Relaxed surfaces of Nb4Pt2N3 (P-3m1)

Miller indices refer to the conventional cell with roughly a = 3.0 Å, c = 14.6 Å. A slab's termination, or an adsorbate's site, needn't be the most stable one. Unless it was free, the lattice is the bulk crystal's, which may come from another functional.

A (0001) slab (3 N, 4 Nb and 2 Pt atoms), relaxed in r2SCAN:
9
Lattice="2.9418 0 0 -1.4709 2.5477 0 0 0 27.5962" pbc="T T F"
Pt 1.471 0.849 7.424
Nb 0 1.698 9.59
N 0 0 11.026
Nb 1.471 0.849 12.393
N 0 0 13.798
Nb 0 1.698 15.203
N 0 0 16.57
Nb 1.471 0.849 18.007
Pt 0 1.698 20.172

A (0001) slab with F added as an adsorbate (1 F, 21 N, 28 Nb and 14 Pt atoms), relaxed in r2SCAN with the first 35 atoms held:
64
Lattice="-1.4709 7.643 0 -7.3545 2.5477 0 0 0 27.5962" pbc="T T F"
Pt -1.471 0.849 6.174
Pt -5.884 3.397 6.174
Pt -2.942 3.397 6.174
Pt -7.354 5.945 6.174
Pt -4.413 5.945 6.174
Pt -1.471 5.945 6.174
Pt -5.884 8.492 6.174
Nb -2.942 1.698 8.34
Nb -7.354 4.246 8.34
Nb -4.413 4.246 8.34
Nb -1.471 4.246 8.34
Nb -5.884 6.794 8.34
Nb -2.942 6.794 8.34
Nb -7.354 9.341 8.34
N 0 0 9.776
N -4.413 2.548 9.776
N -1.471 2.548 9.776
N -5.884 5.095 9.776
N -2.942 5.095 9.776
N -7.354 7.643 9.776
N -4.413 7.643 9.776
Nb -1.471 0.849 11.143
Nb -5.884 3.397 11.143
Nb -2.942 3.397 11.143
Nb -7.354 5.945 11.143
Nb -4.413 5.945 11.143
Nb -1.471 5.945 11.143
Nb -5.884 8.492 11.143
N 0 0 12.548
N -4.413 2.548 12.548
N -1.471 2.548 12.548
N -5.884 5.095 12.548
N -2.942 5.095 12.548
N -7.354 7.643 12.548
N -4.413 7.643 12.548
Nb -7.354 4.246 13.949
Nb -2.943 1.696 13.959
Nb -4.412 4.244 13.952
Nb -1.469 4.248 13.953
Nb -5.885 6.796 13.959
Nb -2.944 6.795 13.953
Nb -7.352 9.342 13.959
N -4.407 2.547 15.331
N -1.475 2.551 15.315
N -5.878 5.098 15.315
N -2.942 5.095 15.299
N -7.356 7.648 15.332
N -4.417 7.639 15.332
N -1.472 7.638 15.316
Nb -1.427 0.878 16.757
Nb -5.93 3.422 16.757
Nb -2.953 3.426 16.762
Nb -7.353 5.892 16.757
Nb -4.381 5.939 16.762
Nb -1.491 5.92 16.762
Nb -5.884 8.493 16.75
Pt -2.965 1.703 18.913
Pt -7.355 4.246 18.922
Pt -4.391 4.216 18.925
Pt -1.454 4.28 18.924
Pt -5.868 6.812 18.912
Pt -2.979 6.791 18.925
Pt -7.347 9.319 18.912
F -7.356 4.246 20.938

A (0001) slab with F added as an adsorbate (1 F, 21 N, 28 Nb and 14 Pt atoms), relaxed in r2SCAN with the first 35 atoms held:
64
Lattice="-1.4709 7.643 0 -7.3545 2.5477 0 0 0 27.5962" pbc="T T F"
Pt -1.471 0.849 6.174
Pt -5.884 3.397 6.174
Pt -2.942 3.397 6.174
Pt -7.354 5.945 6.174
Pt -4.413 5.945 6.174
Pt -1.471 5.945 6.174
Pt -5.884 8.492 6.174
Nb -2.942 1.698 8.34
Nb -7.354 4.246 8.34
Nb -4.413 4.246 8.34
Nb -1.471 4.246 8.34
Nb -5.884 6.794 8.34
Nb -2.942 6.794 8.34
Nb -7.354 9.341 8.34
N 0 0 9.776
N -4.413 2.548 9.776
N -1.471 2.548 9.776
N -5.884 5.095 9.776
N -2.942 5.095 9.776
N -7.354 7.643 9.776
N -4.413 7.643 9.776
Nb -1.471 0.849 11.143
Nb -5.884 3.397 11.143
Nb -2.942 3.397 11.143
Nb -7.354 5.945 11.143
Nb -4.413 5.945 11.143
Nb -1.471 5.945 11.143
Nb -5.884 8.492 11.143
N 0 0 12.548
N -4.413 2.548 12.548
N -1.471 2.548 12.548
N -5.884 5.095 12.548
N -2.942 5.095 12.548
N -7.354 7.643 12.548
N -4.413 7.643 12.548
Nb -2.942 1.696 13.954
Nb -7.353 4.247 13.954
Nb -4.414 4.247 13.952
Nb -1.468 4.246 13.953
Nb -5.883 6.794 13.963
Nb -2.943 6.793 13.954
Nb -7.354 9.34 13.954
N -4.409 2.549 15.311
N -1.473 2.549 15.312
N -5.884 5.095 15.327
N -2.943 5.091 15.308
N -7.354 7.645 15.331
N -4.411 7.642 15.331
N -1.471 7.642 15.321
Nb -1.473 0.86 16.749
Nb -5.876 3.395 16.747
Nb -1.483 5.933 16.747
Nb -2.941 3.397 16.765
Nb -7.359 5.892 16.768
Nb -4.364 5.962 16.769
Nb -5.925 8.529 16.77
Pt -2.923 1.707 18.92
Pt -7.336 4.242 18.909
Pt -4.418 4.225 18.919
Pt -1.479 4.262 18.918
Pt -5.885 6.797 18.92
Pt -2.959 6.81 18.91
Pt -7.364 9.325 18.905
F -7.332 2.547 20.627
